Relaxed surfaces of PdMnTeO6 (P312)

Miller indices refer to the conventional cell with roughly a = 5.0 Å, c = 4.6 Å. A slab's termination, or an adsorbate's site, needn't be the most stable one. Unless it was free, the lattice is the bulk crystal's, which may come from another functional.

A (11-20) slab with NH3 added as an adsorbate (H3Mn6NO36Pd6Te6), relaxed in r2SCAN+U with the first 18 atoms held:
58
Lattice="8.7355 0 0 0 9.2507 0 0 0 21.1905" pbc="T T F"
O 1.562 4.376 5.928
O 1.565 8.997 5.933
O 4.339 4.312 5.962
O 4.342 8.934 5.976
O 7.394 4.275 6.06
O 7.395 8.894 6.067
Mn 5.837 3.307 6.626
Mn 5.839 7.925 6.635
Pd 8.691 0.812 6.808
Te 2.884 3.38 6.788
Pd 8.691 5.437 6.809
Te 2.885 8 6.795
O 4.297 2.121 7.029
O 4.298 6.739 7.035
O 7.152 2.017 7.52
O 1.517 2.065 7.543
O 7.152 6.637 7.528
O 1.516 6.685 7.55
O 2.821 3.978 8.601
O 5.919 3.988 8.57
O 2.845 8.635 8.579
O 5.921 8.628 8.555
O 0.02 8.531 8.832
O 0.012 3.823 8.875
Pd 4.432 0.49 9.335
Pd 4.433 5.11 9.342
Mn 1.411 7.427 9.335
Te 7.229 7.436 9.321
Mn 1.429 2.766 9.368
Te 7.198 2.787 9.359
O 0.007 6.32 9.848
O 8.708 1.627 9.989
O 2.847 1.602 10.114
O 5.9 1.605 10.127
O 2.852 6.227 10.081
O 5.926 6.245 10.101
O 1.555 3.58 11.096
O 7.123 3.641 11.117
O 1.581 8.215 11.056
O 7.127 8.308 11.074
O 4.301 3.558 11.564
O 4.316 8.157 11.601
Pd 8.659 0.373 11.72
Pd 8.673 4.878 11.827
Te 2.909 2.31 11.886
Te 2.911 6.899 11.859
Mn 5.853 6.967 12.034
Mn 5.847 2.41 12.061
O 1.516 1.335 12.705
O 7.225 1.383 12.708
O 1.518 5.992 12.73
O 7.332 6.04 12.674
O 4.305 1.416 12.804
O 4.317 5.985 12.755
H 8.336 7.526 13.157
N 8.59 8.511 13.378
H 0.746 8.583 13.858
H 7.861 8.992 13.905
